Relaxed structures from a DFT study of an O vacancy holding one H in amorphous In-Ga-Zn oxide (In:Ga:Zn = 1:2:1)

They can include metastable forms and reference structures, such as a clean host or a free molecule. Learned potentials proposed many of the starting structures, and made any amorphous part.

A periodic cell (Ga36HIn18O98Zn18, charge +1), relaxed in HSE06:
171
Lattice="13.0268 0 0 0 13.0268 0 0 0 13.0268" pbc="T T T"
Ga 3.359 8.266 0.01
O 8.513 12.917 0.103
O 12.85 3.806 0.218
Ga 1.447 2.915 0.407
Ga 10.372 8.081 0.362
O 8.146 5.381 0.527
O 6.996 2.529 0.59
O 4.806 9.179 0.566
O 10.201 9.936 0.65
Ga 8.605 1.568 0.683
O 12.368 8.477 0.775
Ga 11.973 10.341 0.783
Ga 13.011 0.505 0.97
Ga 11.303 3.098 1.007
Zn 8.783 11.245 1.061
O 0.161 11.725 1.148
Ga 1.446 5.987 1.182
O 1.643 1.324 1.357
O 2.286 4.335 1.393
O 4.243 2.367 1.457
O 2.89 7.145 1.493
O 7.327 9.926 1.599
O 11.816 1.576 1.919
Ga 9.125 5.568 2.026
O 9.68 7.355 1.982
O 10.618 4.485 2.095
In 3.462 0.465 2.287
Zn 5.633 8.984 2.311
Ga 3.788 3.995 2.387
O 5.533 4.531 2.401
O 8.509 1.69 2.539
O 0.24 6.213 2.489
In 6.409 2.3 2.603
O 6.885 7.492 2.584
Ga 8.356 8.617 2.576
Zn 12.64 8.133 2.782
O 11.982 10.117 2.834
O 2.904 11.616 2.836
O 9.638 11.92 2.76
O 5.514 0.334 2.871
In 0.882 11.045 3.07
Ga 2.722 7.882 3.171
O 1.324 9.015 3.239
Ga 6.451 5.874 3.27
O 4.207 8.826 3.525
O 8.162 5.173 3.623
In 11.806 5.248 3.62
Ga 9.214 0.416 3.66
Ga 10.451 10.586 3.744
Zn 12.26 1.471 3.797
H 2.399 1.959 4.015
O 9.166 9.334 4.016
O 3.039 1.268 4.211
O 3.192 3.965 4.181
O 12.515 3.425 4.275
Ga 6.048 12.536 4.427
O 6.124 2.717 4.618
O 2.363 6.815 4.638
O 12.044 7.128 4.571
In 3.44 10.372 4.627
O 10.685 0.715 4.712
O 7.755 0.15 4.787
O 5.555 6.291 4.773
Zn 1.318 3.878 4.95
O 5.477 10.879 4.852
Zn 3.786 5.59 5.133
Zn 4.326 2.469 5.213
O 1.548 11.138 5.155
In 1.112 0.264 5.273
Ga 8.604 4.607 5.395
O 10.419 5.063 5.477
Ga 0.706 7.028 5.458
O 11.14 10.986 5.454
O 8.609 2.824 5.735
Ga 7.151 1.651 5.805
O 5.507 0.461 5.976
O 1.16 2.285 6.021
Zn 11.71 3.548 6.095
O 0.619 5.287 6.115
Zn 10.807 6.951 6.11
Ga 11.148 12.975 6.349
O 3.709 9.183 6.438
Ga 6.121 6.442 6.507
O 0.445 8.433 6.545
In 5.968 9.886 6.631
In 0.154 10.449 6.665
O 7.577 5.37 6.78
O 9.5 8.164 6.89
In 9.821 10.179 6.859
O 12.891 12.556 6.923
O 4.41 5.757 7.032
O 7.784 10.827 7.019
O 11.193 1.788 7.079
O 4.043 2.4 7.134
O 2.624 0.204 7.238
Zn 3.28 7.364 7.328
Ga 4.431 0.518 7.433
O 6.263 8.01 7.414
Ga 2.165 2.161 7.509
Zn 9.324 2.289 7.478
O 7.648 1.146 7.627
O 9.965 12.238 7.58
Ga 8.163 12.405 7.919
O 12.271 3.974 8.006
Ga 0.829 5.037 8.052
O 11.393 6.743 8.149
O 11.715 9.814 8.139
O 1.626 6.712 8.174
Ga 3.341 9.899 8.16
O 4.91 10.884 8.18
O 2.236 3.838 8.267
Zn 4.297 4.197 8.305
O 1.671 10.565 8.271
Zn 12.966 8.015 8.443
Ga 12.276 2.184 8.554
Ga 9.865 7.738 8.64
O 9.262 3.68 8.759
In 1.372 12.552 8.84
O 0.95 1.609 8.896
Zn 10.77 5.011 8.889
O 6.027 3.486 8.956
In 7.523 4.922 9.022
O 3.674 8.307 9.095
O 4.929 0.417 9.172
Zn 5.631 7.952 9.353
O 8.969 6.426 9.521
O 7.608 12.141 9.637
Zn 6.043 11.007 9.743
In 6.499 1.669 9.753
O 9.711 9.232 9.756
O 11.239 1.743 9.976
O 3.57 5.067 10.025
O 0.739 5.06 10.117
O 6.186 6.247 10.056
In 11.411 10.547 10.072
O 12.842 12.095 10.083
In 2.224 6.856 10.222
Zn 2.139 3.717 10.309
O 0.434 7.997 10.361
O 6.568 9.208 10.519
O 2.482 12.341 10.703
O 8.201 1.362 10.842
In 9.638 2.861 10.786
O 10.792 4.606 10.821
Ga 4.188 12.935 10.877
Ga 11.812 0.314 10.981
Ga 8.37 9.187 11.005
O 10.368 12.171 10.979
Ga 4.853 5.678 11.143
O 7.981 4.27 11.17
Ga 8.563 12.521 11.27
O 5.01 1.439 11.529
O 5.211 11.557 11.45
In 9.203 5.993 11.613
Zn 1.347 11.028 11.571
In 12.489 5.332 11.727
O 3.768 7.078 11.71
O 12.53 10.172 11.882
O 2.587 2.905 12
O 8.105 10.755 11.956
Ga 0.356 8.396 12.181
O 12.719 1.042 12.328
O 8.768 7.945 12.265
O 5.267 4.363 12.401
O 11.019 6.633 12.446
O 1 6.54 12.529
O 1.977 9.328 12.459
Ga 4.352 2.73 12.594
In 6.217 10.186 12.603
Ga 7.08 4.136 12.777
O 9.916 2.615 12.94
